Relaxed structures from a DFT study of N on O's site in amorphous In-Ga oxide (In:Ga = 3:1)

They can include metastable forms and reference structures, such as a clean host or a free molecule. Learned potentials proposed many of the starting structures, and made any amorphous part.

A periodic cell (Ga18In54NO107, charge -1), relaxed in HSE06:
180
Lattice="13.2593 0 0 0 13.2593 0 0 0 13.2593" pbc="T T T"
O 1.588 7.722 0.097
In 4.899 10.436 0.058
O 9.743 12.409 0.114
In 4.349 1.318 0.341
O 2.113 2.372 0.291
Ga 5.411 4.571 0.36
O 0.247 0.015 0.544
In 8.438 10.645 0.485
In 3.481 7.088 0.55
O 0.279 4.792 0.804
O 11.449 6.824 0.829
Ga 1.984 4.076 0.927
O 7.229 4.134 0.919
O 5.383 6.315 0.87
In 11.54 11.344 0.859
Ga 1.533 11.952 1.05
O 10.138 4.504 1.193
O 8.737 6.743 1.23
O 10.211 9.705 1.153
O 3.114 13.159 1.237
In 6.847 7.638 1.309
O 4.797 3.135 1.4
O 11.646 2.046 1.515
O 0.149 10.638 1.471
O 5.919 0.57 1.562
O 8.64 1.147 1.831
In 6.913 2.338 2.097
Ga 8.454 5.035 2.09
O 4.677 10.572 2.064
In 12.066 5.186 2.295
In 10.359 8.006 2.323
O 7.79 11.324 2.326
In 12.822 0.584 2.44
O 2.612 4.641 2.564
O 3.234 7.457 2.611
O 11.191 12.462 2.694
In 5.863 12.12 2.812
In 10.17 2.49 2.855
Ga 2.829 0.26 3.01
O 1.284 12.473 2.951
O 6.232 8.429 3.051
In 9.001 12.754 3.134
O 8.435 3.541 3.216
O 0.255 6.443 3.247
Ga 2.052 6.229 3.354
In 4.07 3.352 3.509
In 4.177 9.072 3.534
O 2.56 1.941 3.605
O 10.754 6.344 3.603
In 0.155 10.442 3.56
O 11.657 3.741 3.71
O 11.696 9.051 3.672
O 7.695 5.924 3.761
O 6.061 2.472 3.966
O 4.255 12.95 4.006
O 8.867 8.31 4.228
O 1.969 9.557 4.183
O 9.889 1.068 4.398
O 12.618 1.124 4.404
O 5.085 4.937 4.393
O 7.024 12.847 4.434
Ga 7.031 7.625 4.519
In 6.986 4.159 4.923
In 12.427 7.001 4.932
In 10.208 9.759 4.915
O 9.602 11.732 4.942
Ga 12.59 2.899 5.027
Ga 11.338 12.992 4.973
O 2.453 6.139 5.148
O 4.598 10.361 5.106
O 12.577 11.554 5.094
In 9.347 6.169 5.234
O 1.076 3.289 5.343
O 5.207 7.725 5.293
In 5.839 1.043 5.516
Ga 4.274 6.155 5.465
Ga 2.321 1.969 5.653
O 4.147 2.336 5.739
In 3.405 11.95 5.655
O 8.835 4.089 5.946
Ga 1.655 9.132 5.946
O 1.975 0.209 5.955
O 13.177 8.586 6.012
In 9.531 2.022 6.203
In 7.835 11.96 6.185
O 12.962 5.438 6.269
O 7.553 6.807 6.287
O 10.827 6.968 6.419
O 11.448 2.98 6.484
O 7.694 0.786 6.732
O 1.887 10.885 6.736
In 1.596 4.822 6.752
In 5.145 9.356 6.829
O 7.205 10.05 6.789
In 0.315 12.557 6.822
O 5.013 12.786 6.77
N 11.401 0.083 6.851
O 6.427 3.325 6.869
O 10.328 9.83 6.939
O 4.028 5.382 7.128
O 2.998 8.483 7.053
O 2.379 2.922 7.542
In 4.491 3.384 7.608
In 11.448 4.963 7.572
In 11.795 8.528 7.763
Ga 7.106 6.95 8.073
In 10.919 11.678 8.069
In 7.955 3.75 8.234
O 8.761 11.913 8.22
In 11.743 1.63 8.324
O 9.508 2.073 8.312
O 5.484 7.879 8.334
In 8.586 9.753 8.406
O 12.991 11.284 8.402
O 9.578 4.972 8.49
In 3.426 6.944 8.462
O 4.389 10.542 8.503
Ga 4.657 12.394 8.506
O 0.412 0.744 8.622
O 1.665 5.821 8.598
O 0.415 8.687 8.642
In 2.049 10.008 8.675
In 8.102 0.649 8.922
O 12.216 3.557 8.989
O 6.817 5.396 9.036
O 11.681 6.68 9.081
O 8.469 7.742 9.115
O 3.08 12.959 9.192
In 2.216 1.639 9.262
O 10.651 9.763 9.369
O 4.308 2.516 9.501
O 6.019 13.216 9.525
O 7.206 2.491 9.84
In 0.392 7.022 9.754
O 11.244 13.065 9.829
O 2.937 8.481 9.993
O 7.024 9.938 9.977
O 4.114 5.801 10.087
In 9.839 6.187 10.073
In 13.242 12.351 10.188
In 4.977 9.05 10.259
O 1.578 10.835 10.54
Ga 5.534 1.612 10.583
Ga 5.87 5.783 10.583
O 1.649 3.051 10.678
In 12.954 3.905 10.819
In 6.739 11.746 10.914
O 8.35 13.099 10.887
In 2.784 4.659 11.024
O 6.219 7.488 11.093
O 1.31 0.29 11.275
O 0.857 5.629 11.253
In 7.995 8.521 11.316
In 11.21 9.265 11.32
O 4.766 10.98 11.275
In 10.153 12.176 11.329
In 3.017 12.292 11.266
O 13.015 8.233 11.499
O 4.19 0.718 11.658
O 8.739 5.285 11.703
O 9.918 7.564 11.711
O 9.225 10.239 11.703
In 7.74 3.442 11.818
O 5.823 4.425 11.809
O 11.955 11.18 11.945
O 12.573 2.254 12.007
O 11.408 4.942 11.979
In 1.91 9.245 11.973
O 6.435 1.784 12.323
O 9.243 2.168 12.409
Ga 0.818 1.411 12.648
O 4.017 8.7 12.582
In 13.187 6.592 12.93
Ga 10.034 5.975 13.006
O 2.543 11.041 13.035
O 6.813 11.898 12.97
In 8.019 0.514 13.099
In 10.973 3.005 13.062
O 3.239 5.013 13.066
O 7.018 9.147 13.206
